Relaxed point defects in Tm3CuGeS7 (P63)

Each is one defect in a periodic cell, named by the atoms that it adds and removes. Nearby atoms may have rearranged, and its site needn't be the most stable one. Unless it was free, the lattice is the bulk crystal's, which may come from another functional.

Cu in place of one S atom (Cu5Ge4S27Tm12, charge -3), relaxed in r2SCAN:
48
Lattice="9.6529 0 0 4.8264 8.3596 0 0 0 11.8003" pbc="T T T"
Tm 9.48 2.97 0.26
S 7.804 0.852 0.403
S 1.83 1.265 0.463
S 5.426 6.005 0.527
Cu 4.941 8.174 0.604
S 9.994 7.71 1.546
S 4.701 2.721 1.688
S 11.496 4.522 1.671
Cu 7.267 5.237 1.878
Ge 9.547 5.598 2.318
Tm 6.794 1.264 2.898
Tm 2.563 1.7 3.095
Tm 4.652 5.268 3.05
S 9.548 2.188 3.181
S 6.814 7.337 3.304
Cu 4.842 8.335 3.432
S 12.603 7.227 3.508
S 6.85 3.872 3.616
S 4.68 0.793 4.442
S 3.157 3.808 4.584
S 9.738 5.644 4.613
Ge 5.184 2.889 5.508
Tm 9.416 3.141 5.718
Tm 7.669 7.033 5.848
Tm 11.889 6.601 6.024
S 1.796 1.171 6.224
S 7.673 1.104 6.276
S 4.9 6.16 6.257
Cu 9.593 0.006 6.388
S 7.621 4.611 7.071
S 11.23 4.323 7.329
S 9.802 7.584 7.361
S 4.734 2.732 7.855
Ge 9.445 5.441 8.452
Tm 2.429 1.813 8.746
Tm 6.891 1.304 8.828
Tm 5.188 5.253 8.762
S 12.636 7.109 9.242
S 6.831 7.378 9.205
S 9.495 2.176 9.409
Cu 4.833 8.311 9.444
S 4.605 0.768 10.34
S 3.201 4.055 10.37
S 6.706 3.557 10.487
S 9.596 5.479 11.075
Ge 4.775 2.787 11.293
Tm 7.82 7.318 11.748
Tm 11.895 6.546 11.799

Cu in place of one S atom (Cu5Ge4S27Tm12, charge +2, atomic moments summing to 0.6 μB), relaxed in r2SCAN:
48
Lattice="9.6529 0 0 4.8264 8.3596 0 0 0 11.8003" pbc="T T T"
Tm 12.118 6.67 0.077
S 5.047 6.238 0.35
S 1.926 1.273 0.421
Cu 0.12 0.062 0.742
S 7.815 1.101 0.686
S 7.692 4.846 1.488
S 9.897 7.484 1.585
S 4.864 2.761 1.777
S 10.816 3.866 1.788
Cu 9.469 2.018 2.276
Ge 9.504 5.511 2.576
Tm 5.278 5.315 2.923
Tm 2.63 1.711 2.997
Tm 6.717 1.036 3.115
S 12.683 6.972 3.249
S 6.802 7.473 3.431
Cu 14.429 8.323 3.576
S 3.306 3.961 4.443
S 6.778 3.511 4.473
S 4.571 0.732 4.612
S 9.589 5.514 4.773
Ge 4.892 2.789 5.453
Tm 12.056 6.482 5.839
Tm 7.577 7.179 6.033
S 7.655 0.86 6.107
Tm 9.265 3.02 6.137
S 1.76 1.351 6.229
Cu 0.01 0.005 6.333
S 5.022 6.17 6.323
S 9.946 7.599 7.414
S 11.326 4.422 7.47
S 7.837 4.833 7.554
S 4.839 2.839 7.652
Ge 9.728 5.641 8.424
Tm 6.813 1.199 8.715
Tm 2.473 1.862 8.812
Tm 5.152 5.425 8.928
S 9.416 2.213 9.03
S 6.839 7.519 9.162
Cu 9.67 0.06 9.428
S 12.678 7.188 9.37
S 4.667 0.773 10.386
S 6.649 3.564 10.357
S 3.206 3.988 10.459
S 9.756 5.682 10.637
Ge 4.822 2.753 11.368
Tm 9.136 3.189 11.501
Tm 7.632 7.19 11.74

Cu in place of one Tm atom (Cu5Ge4S28Tm11, charge -2), loosely relaxed in r2SCAN:
48
Lattice="9.6529 0 0 4.8264 8.3596 0 0 0 11.8003" pbc="T T T"
Tm 11.975 6.612 0.04
Tm 7.54 7.033 0.056
S 7.576 0.86 0.274
S 1.903 1.158 0.441
S 4.951 6.22 0.406
Cu 9.628 0.104 0.502
S 11.251 4.352 1.492
S 9.796 7.493 1.533
S 7.69 4.721 1.571
S 4.801 2.78 1.723
Ge 9.57 5.461 2.436
Tm 6.954 1.297 2.791
Tm 2.432 1.783 2.927
Tm 5.227 5.362 2.931
S 9.478 2.169 3.437
S 12.637 7.142 3.365
S 6.809 7.455 3.382
Cu 14.46 8.341 3.614
S 4.692 0.795 4.414
S 3.256 3.976 4.442
S 6.695 3.59 4.498
S 9.658 5.548 4.674
Ge 4.854 2.769 5.426
Tm 12.002 6.643 5.901
Tm 7.602 7.096 5.896
Tm 9.336 2.988 5.971
S 1.872 1.248 6.302
S 5.003 6.189 6.273
Cu 0.044 0.021 6.53
S 7.696 0.946 6.457
S 11.273 4.444 7.396
S 9.832 7.599 7.38
S 7.814 4.759 7.452
S 4.846 2.779 7.64
Ge 9.649 5.627 8.385
Tm 5.131 5.365 8.837
Tm 2.477 1.743 8.854
Tm 7.022 1.315 9.073
S 6.823 7.403 9.245
S 9.569 2.209 9.306
S 12.686 7.097 9.253
Cu 0.018 0.006 9.427
S 4.637 0.796 10.347
S 6.603 3.694 10.386
S 3.162 3.944 10.352
S 9.658 5.614 10.571
Cu 10.673 3.367 11.068
Ge 4.824 2.786 11.315

Cu in place of one Tm atom (Cu5Ge4S28Tm11, charge -1, atomic moments summing to 0.8 μB), loosely relaxed in r2SCAN:
48
Lattice="9.6529 0 0 4.8264 8.3596 0 0 0 11.8003" pbc="T T T"
Tm 11.993 6.624 0.014
Tm 7.539 7.083 0.05
S 7.562 0.863 0.253
S 1.783 1.272 0.444
S 4.961 6.233 0.402
Cu 9.609 0.092 0.52
S 11.265 4.379 1.507
S 7.69 4.745 1.53
S 9.803 7.517 1.508
S 4.778 2.787 1.726
Ge 9.539 5.499 2.425
Tm 6.927 1.287 2.782
Tm 5.238 5.371 2.943
Tm 2.429 1.814 2.991
S 6.823 7.484 3.335
S 9.463 2.172 3.398
S 12.638 7.138 3.352
Cu 14.461 8.345 3.573
S 4.697 0.788 4.429
S 6.707 3.581 4.483
S 3.274 3.989 4.46
S 9.669 5.551 4.652
Ge 4.873 2.765 5.431
Tm 9.317 2.991 5.921
Tm 12.027 6.637 5.908
Tm 7.624 7.099 5.873
S 1.878 1.25 6.268
S 5.033 6.194 6.252
Cu 0.059 0.021 6.518
S 7.715 0.946 6.479
S 11.287 4.408 7.376
S 7.818 4.744 7.444
S 9.846 7.563 7.411
S 4.867 2.771 7.642
Ge 9.666 5.568 8.376
Tm 2.505 1.748 8.802
Tm 5.147 5.354 8.821
Tm 7.01 1.303 9.09
S 12.701 7.092 9.238
S 6.836 7.4 9.25
S 9.601 2.212 9.37
Cu 0.029 0.006 9.457
S 3.167 3.94 10.344
S 4.604 0.786 10.354
S 6.596 3.683 10.393
S 9.681 5.502 10.59
Ge 4.814 2.784 11.318
Cu 10.539 3.318 11.293

Cu in place of one Ge atom (Cu5Ge3S28Tm12, charge -3), loosely relaxed in r2SCAN:
48
Lattice="9.6529 0 0 4.8264 8.3596 0 0 0 11.8003" pbc="T T T"
Tm 9.344 3.121 0.241
Tm 11.904 6.555 0.239
S 1.86 1.214 0.337
Tm 7.679 7.032 0.272
S 7.695 0.981 0.366
S 4.945 6.175 0.356
Cu 0.017 0.012 0.513
S 11.358 4.323 1.526
S 9.882 7.69 1.544
S 7.699 4.709 1.562
S 4.822 2.781 1.695
Cu 9.647 5.573 2.358
Tm 6.814 1.171 2.844
Tm 2.438 1.889 2.823
Tm 5.238 5.319 2.836
S 9.45 2.172 3.283
S 12.68 7.083 3.307
S 6.824 7.455 3.262
Cu 4.822 8.347 3.449
S 4.587 0.799 4.433
S 3.242 3.985 4.44
S 6.668 3.566 4.468
S 9.65 5.571 4.685
Ge 4.825 2.774 5.431
Tm 9.319 3.106 5.823
Tm 11.914 6.527 5.815
Tm 7.671 7.068 5.81
S 7.671 0.94 6.298
S 1.833 1.245 6.332
S 4.993 6.189 6.301
Cu 0.012 0.021 6.482
S 11.254 4.381 7.446
S 9.856 7.585 7.442
S 7.797 4.774 7.468
S 4.813 2.778 7.634
Ge 9.647 5.59 8.412
Tm 6.935 1.238 8.875
Tm 2.434 1.735 8.91
Tm 5.149 5.398 8.883
S 9.48 2.187 9.339
S 12.637 7.107 9.357
S 6.819 7.414 9.355
Cu 14.468 8.343 9.468
S 4.66 0.797 10.311
S 6.656 3.614 10.335
S 3.23 3.947 10.302
S 9.653 5.577 10.636
Ge 4.838 2.779 11.281

Cu in place of one Ge atom (Cu5Ge3S28Tm12, charge -2, atomic moments summing to 0.8 μB), loosely relaxed in r2SCAN:
48
Lattice="9.6529 0 0 4.8264 8.3596 0 0 0 11.8003" pbc="T T T"
Tm 9.327 3.063 0.14
Tm 11.927 6.544 0.175
Tm 7.677 7.089 0.16
S 1.825 1.222 0.35
S 7.674 0.925 0.39
S 4.97 6.15 0.385
Cu 4.833 8.339 0.511
S 11.28 4.306 1.514
S 7.791 4.775 1.521
S 9.861 7.683 1.521
S 4.835 2.809 1.714
Cu 9.685 5.622 2.443
Tm 6.822 1.167 2.902
Tm 2.427 1.877 2.862
Tm 5.226 5.352 2.908
S 9.431 2.171 3.284
S 12.679 7.073 3.313
S 6.825 7.465 3.275
Cu 4.819 8.347 3.456
S 4.582 0.798 4.445
S 3.232 3.989 4.449
S 6.674 3.574 4.472
S 9.653 5.577 4.722
Ge 4.824 2.78 5.427
Tm 9.321 3.085 5.843
Tm 11.94 6.532 5.845
Tm 7.664 7.089 5.837
S 7.667 0.932 6.288
S 1.824 1.256 6.322
S 5.005 6.185 6.292
Cu 0.009 0.017 6.477
S 9.869 7.592 7.449
S 11.263 4.376 7.451
S 7.803 4.774 7.468
S 4.818 2.78 7.632
Ge 9.654 5.59 8.403
Tm 6.912 1.214 8.859
Tm 2.431 1.764 8.887
Tm 5.167 5.383 8.869
S 9.462 2.175 9.3
S 12.65 7.092 9.335
S 6.82 7.424 9.31
Cu 4.816 8.337 9.447
S 4.632 0.799 10.324
S 3.232 3.958 10.325
S 6.67 3.592 10.36
S 9.658 5.568 10.618
Ge 4.835 2.78 11.302

Ge in place of one S atom (Cu4Ge5S27Tm12, charge -2), loosely relaxed in r2SCAN:
48
Lattice="9.6529 0 0 4.8264 8.3596 0 0 0 11.8003" pbc="T T T"
Tm 9.351 2.975 0
Tm 11.933 6.516 0.019
Tm 7.558 7.047 0.117
S 7.647 0.869 0.259
S 4.917 6.171 0.314
S 1.809 1.228 0.435
Cu 14.467 8.351 0.549
Ge 7.565 4.47 1.55
S 9.863 7.517 1.525
S 11.327 4.387 1.555
S 4.753 2.746 1.717
Ge 9.505 5.454 2.47
Tm 6.97 1.436 2.797
Tm 5.128 5.384 2.884
Tm 2.467 1.826 2.981
S 6.854 7.446 3.307
S 9.544 2.18 3.438
S 12.66 7.205 3.362
Cu 4.865 8.349 3.582
S 4.712 0.85 4.411
S 6.683 3.699 4.383
S 3.249 4 4.49
S 9.764 5.628 4.759
Ge 4.908 2.826 5.44
Tm 7.65 7.101 5.841
Tm 9.381 3.069 5.948
Tm 12.03 6.65 5.906
S 7.697 0.999 6.34
S 1.884 1.254 6.3
S 5.032 6.211 6.311
Cu 0.04 0.05 6.476
S 11.3 4.416 7.43
S 7.821 4.802 7.44
S 9.859 7.641 7.414
S 4.807 2.784 7.675
Ge 9.677 5.626 8.396
Tm 6.864 1.223 8.885
Tm 2.453 1.76 8.851
Tm 5.159 5.368 8.875
S 9.464 2.178 9.188
S 12.633 7.072 9.223
S 6.798 7.435 9.29
Cu 14.443 8.342 9.384
S 3.18 3.953 10.341
S 4.588 0.771 10.365
S 6.632 3.586 10.373
S 9.552 5.522 10.625
Ge 4.791 2.766 11.318

Ge in place of one S atom (Cu4Ge5S27Tm12, charge -1, atomic moments summing to 0.6 μB), loosely relaxed in r2SCAN:
48
Lattice="9.6529 0 0 4.8264 8.3596 0 0 0 11.8003" pbc="T T T"
Tm 9.379 2.937 0.005
Tm 11.966 6.531 -0.001
Tm 7.551 7.11 0.097
S 7.653 0.87 0.281
S 4.953 6.177 0.319
S 1.816 1.234 0.427
Cu 14.473 8.354 0.555
S 11.335 4.394 1.539
S 9.856 7.517 1.503
Ge 7.543 4.423 1.63
S 4.768 2.745 1.723
Ge 9.546 5.474 2.466
Tm 6.946 1.354 2.825
Tm 5.106 5.403 2.898
Tm 2.457 1.824 2.983
S 6.837 7.452 3.298
S 9.513 2.188 3.4
S 12.653 7.185 3.368
Cu 4.847 8.358 3.57
S 4.69 0.83 4.424
S 6.686 3.678 4.416
S 3.237 4 4.49
S 9.743 5.616 4.731
Ge 4.877 2.81 5.424
Tm 7.625 7.112 5.845
Tm 9.356 3.052 5.937
Tm 12.03 6.643 5.923
S 7.685 0.983 6.335
S 1.868 1.267 6.285
S 5.03 6.216 6.298
Cu 0.034 0.052 6.473
S 11.272 4.424 7.438
S 7.8 4.792 7.44
S 9.841 7.614 7.434
S 4.84 2.798 7.649
Ge 9.64 5.608 8.394
Tm 2.467 1.769 8.834
Tm 6.887 1.232 8.89
Tm 5.169 5.378 8.87
S 9.478 2.185 9.2
S 12.651 7.083 9.216
S 6.812 7.445 9.287
Cu 14.459 8.35 9.39
S 3.196 3.957 10.335
S 4.603 0.785 10.358
S 6.653 3.608 10.398
S 9.598 5.549 10.615
Ge 4.804 2.776 11.32

Ge in place of one Tm atom (Cu4Ge5S28Tm11, charge +1), loosely relaxed in r2SCAN:
48
Lattice="9.6529 0 0 4.8264 8.3596 0 0 0 11.8003" pbc="T T T"
Tm 12.099 6.394 0.027
Tm 7.641 7.171 0.035
S 1.928 1.195 0.376
S 5.062 6.209 0.4
S 7.837 1.186 0.462
Cu 9.675 0.056 0.583
S 11.353 4.311 1.508
S 7.886 4.762 1.5
S 10.014 7.558 1.469
S 4.878 2.776 1.771
Ge 9.801 5.544 2.439
Tm 2.456 1.799 2.892
Tm 5.123 5.338 2.977
Tm 6.952 1.26 3.051
S 12.704 7.104 3.332
S 6.875 7.38 3.276
S 9.512 2.139 3.42
Cu 4.889 8.307 3.542
S 4.598 0.777 4.465
S 6.657 3.604 4.514
S 3.198 3.96 4.474
S 9.667 5.563 4.649
Ge 4.804 2.769 5.442
Tm 9.338 2.996 5.907
Tm 12.018 6.532 5.862
Tm 7.606 7.157 5.874
S 5.01 6.199 6.237
S 7.652 0.909 6.254
S 1.813 1.255 6.408
Cu 9.649 0.018 6.553
S 11.261 4.379 7.441
S 7.797 4.78 7.409
S 9.872 7.571 7.413
S 4.79 2.787 7.655
Ge 9.635 5.573 8.359
Tm 6.82 1.168 8.766
Tm 5.137 5.421 8.784
Tm 2.432 1.777 8.959
S 6.793 7.446 9.249
S 9.393 2.184 9.346
S 12.651 7.083 9.291
Cu 9.618 0.001 9.517
S 6.582 3.578 10.304
S 4.657 0.746 10.383
S 3.255 3.986 10.378
S 9.594 5.512 10.587
Ge 4.774 2.719 11.388
Ge 8.612 3.27 11.414

Ge in place of one Cu atom (Cu3Ge5S28Tm12, charge +3), loosely relaxed in r2SCAN:
48
Lattice="9.6529 0 0 4.8264 8.3596 0 0 0 11.8003" pbc="T T T"
S 7.8 0.869 0.492
S 1.689 1.176 0.509
S 5.006 6.32 0.483
Ge 4.832 8.359 1.349
S 11.236 4.352 1.479
S 7.789 4.792 1.503
S 9.901 7.569 1.478
S 4.818 2.775 1.756
Ge 9.647 5.578 2.456
Tm 6.811 1.227 3.063
Tm 2.479 1.855 3.078
Tm 5.216 5.284 3.06
S 9.436 2.182 3.313
S 12.672 7.06 3.296
S 6.848 7.445 3.296
Cu 4.825 8.337 3.714
S 4.586 0.774 4.487
S 6.692 3.569 4.521
S 3.232 4.002 4.49
S 9.652 5.567 4.658
Ge 4.829 2.774 5.448
Tm 9.278 3.015 5.92
Tm 12.02 6.531 5.893
Tm 7.625 7.149 5.911
S 7.644 0.89 6.177
S 1.797 1.291 6.184
S 5.046 6.182 6.172
Cu 0.005 0.01 6.374
S 11.268 4.374 7.395
S 7.795 4.779 7.422
S 9.885 7.59 7.388
S 4.814 2.779 7.642
Ge 9.656 5.589 8.308
Tm 6.856 1.187 8.747
Tm 2.429 1.824 8.748
Tm 5.2 5.351 8.745
S 9.434 2.173 9.167
S 12.683 7.077 9.211
S 6.821 7.459 9.172
Cu 14.471 8.349 9.313
S 4.591 0.782 10.382
S 6.678 3.569 10.408
S 3.23 3.982 10.389
S 9.656 5.577 10.521
Ge 4.827 2.77 11.347
Tm 9.262 3.146 11.689
Tm 11.934 6.457 11.704
Tm 7.74 7.108 11.691

Ge in place of one Cu atom (Cu3Ge5S28Tm12, charge +1), loosely relaxed in r2SCAN:
48
Lattice="9.6529 0 0 4.8264 8.3596 0 0 0 11.8003" pbc="T T T"
S 7.692 0.891 0.33
S 1.771 1.256 0.339
S 5.023 6.207 0.321
Ge 4.835 8.356 1.331
S 11.229 4.359 1.481
S 7.798 4.806 1.503
S 9.904 7.567 1.478
S 4.82 2.777 1.74
Ge 9.65 5.587 2.48
Tm 6.855 1.209 2.981
Tm 2.45 1.819 2.993
Tm 5.197 5.33 2.988
S 9.449 2.213 3.379
S 12.643 7.061 3.387
S 6.855 7.424 3.368
Cu 14.468 8.347 3.76
S 4.604 0.779 4.458
S 6.676 3.575 4.484
S 3.225 3.976 4.463
S 9.66 5.575 4.685
Ge 4.828 2.771 5.428
Tm 9.3 2.999 5.925
Tm 12.033 6.561 5.924
Tm 7.603 7.141 5.918
S 7.65 0.912 6.269
S 1.815 1.275 6.272
S 5.031 6.163 6.252
Cu 0.008 0.002 6.431
S 11.265 4.376 7.404
S 7.796 4.769 7.429
S 9.871 7.588 7.404
S 4.816 2.777 7.635
Ge 9.65 5.585 8.325
Tm 6.866 1.204 8.814
Tm 2.434 1.819 8.816
Tm 5.196 5.358 8.809
S 9.439 2.176 9.177
S 12.676 7.072 9.194
S 6.828 7.455 9.176
Cu 4.818 8.345 9.315
S 4.596 0.784 10.368
S 6.674 3.574 10.378
S 3.228 3.983 10.364
S 9.657 5.573 10.538
Ge 4.827 2.777 11.337
Tm 9.253 3.085 11.698
Tm 11.985 6.477 11.7
Tm 7.697 7.143 11.697

Ge in place of one Cu atom (Cu3Ge5S28Tm12, charge +2, atomic moments summing to 0.8 μB), loosely relaxed in r2SCAN:
48
Lattice="9.6529 0 0 4.8264 8.3596 0 0 0 11.8003" pbc="T T T"
S 7.756 0.877 0.408
S 1.716 1.205 0.425
S 5.015 6.274 0.4
Ge 4.83 8.354 1.317
S 11.23 4.354 1.481
S 7.791 4.799 1.505
S 9.901 7.567 1.478
S 4.817 2.776 1.751
Ge 9.646 5.583 2.47
Tm 6.841 1.222 3.029
Tm 2.461 1.828 3.043
Tm 5.202 5.311 3.031
S 12.646 7.055 3.348
S 6.853 7.43 3.344
S 9.443 2.2 3.359
Cu 4.817 8.337 3.704
S 4.599 0.776 4.475
S 6.683 3.576 4.505
S 3.226 3.987 4.478
S 9.657 5.571 4.674
Ge 4.829 2.773 5.438
Tm 9.288 3.008 5.926
Tm 12.027 6.542 5.907
Tm 7.618 7.147 5.918
S 7.648 0.899 6.216
S 1.808 1.284 6.223
S 5.04 6.173 6.207
Cu 0.008 0.006 6.395
S 11.267 4.375 7.403
S 7.797 4.776 7.429
S 9.883 7.59 7.398
S 4.816 2.779 7.639
Ge 9.655 5.588 8.319
Tm 6.862 1.195 8.77
Tm 2.432 1.823 8.772
Tm 5.196 5.357 8.77
S 9.437 2.178 9.175
S 12.682 7.078 9.212
S 6.825 7.458 9.175
Cu 14.473 8.352 9.304
S 4.596 0.784 10.374
S 6.674 3.572 10.393
S 3.228 3.981 10.378
S 9.658 5.575 10.531
Ge 4.827 2.773 11.344
Tm 9.255 3.12 11.699
Tm 11.956 6.464 11.711
Tm 7.723 7.123 11.696

One Cu vacancy (Cu7Ge8S56Tm24, charge -1), relaxed in r2SCAN:
95
Lattice="9.6529 0 -5.9001 -9.6529 0 -5.9001 0 16.7193 -5.9001" pbc="T T T"
Tm 0.328 13.722 -14.841
S -1.803 15.462 -14.384
S 1.988 15.791 -14.392
Cu -0.002 16.711 -14.159
S -0.218 9.162 -13.236
S 1.836 11.974 -13.245
S -1.616 12.349 -13.247
S 0.001 5.556 -13.011
S -4.843 13.945 -13.01
S 4.84 13.941 -13.012
Ge 0.002 11.166 -12.285
Tm -0.308 2.914 -11.781
Tm 2.397 6.56 -11.813
Tm -2.05 7.136 -11.808
Tm -5.166 11.378 -11.814
Tm 4.492 11.386 -11.808
Tm -2.441 14.947 -11.806
Tm 7.279 14.997 -11.779
Tm -6.972 15.526 -11.774
Tm 2.759 15.506 -11.816
S 2.829 9.29 -11.428
S -3.019 9.623 -11.425
S 0.186 14.531 -11.388
Cu -4.821 8.368 -11.223
Cu 4.827 8.371 -11.224
S 1.63 4.382 -10.289
S -1.828 4.748 -10.289
S 0.227 7.557 -10.29
S -3.219 12.747 -10.289
S 6.45 12.756 -10.288
S -6.67 13.113 -10.28
S 2.992 13.129 -10.278
S -4.627 15.928 -10.288
S 5.039 15.932 -10.291
S 0.002 11.156 -10.072
Ge 0.007 5.561 -9.326
Ge -4.836 13.938 -9.32
Ge 4.833 13.941 -9.319
Tm -2.765 1.215 -8.942
Tm 2.431 1.788 -8.946
Tm -4.472 5.338 -8.858
Tm 5.161 5.341 -8.852
Tm 2.054 9.573 -8.861
Tm -2.384 10.153 -8.859
Tm 7.262 10.159 -8.851
Tm -7.589 9.578 -8.849
Tm 0.332 13.722 -8.809
S -0.191 2.178 -8.491
S -6.622 7.095 -8.475
S 3.027 7.097 -8.47
S -2.821 7.433 -8.472
S 6.826 7.435 -8.47
S -5.017 10.543 -8.468
S 4.63 10.546 -8.477
S -1.804 15.447 -8.469
S 1.995 15.792 -8.459
Cu -4.819 8.351 -8.271
Cu 4.828 8.355 -8.271
Cu -0.006 16.711 -8.274
S -5.016 0.785 -7.344
S 4.565 0.793 -7.35
S -2.97 3.587 -7.345
S 6.648 3.601 -7.322
S -6.419 3.988 -7.333
S 3.193 3.972 -7.348
S -0.218 9.151 -7.338
S 1.846 11.939 -7.335
S -1.625 12.324 -7.332
S 0.003 5.572 -7.115
Ge -4.809 2.772 -6.383
Ge 4.806 2.779 -6.381
Ge 0 11.151 -6.375
Tm -0.33 2.992 -5.912
Tm 2.396 6.558 -5.904
Tm -2.051 7.147 -5.902
S -7.869 1.257 -5.551
S -1.996 0.928 -5.48
S 7.678 0.911 -5.545
S 1.801 1.258 -5.479
S -4.623 6.18 -5.517
S 5.028 6.175 -5.521
S 2.833 9.283 -5.517
S -3.023 9.627 -5.517
S 0.196 14.557 -5.541
Cu -0.002 0.003 -5.311
S 1.617 4.381 -4.381
S -1.834 4.764 -4.385
S 0.226 7.565 -4.384
S -4.8 2.789 -4.172
S 4.8 2.789 -4.17
S 0.002 11.127 -4.167
Ge 0.003 5.57 -3.419
Tm -2.767 1.206 -2.895
Tm 2.43 1.775 -2.895
S -0.2 2.184 -2.562
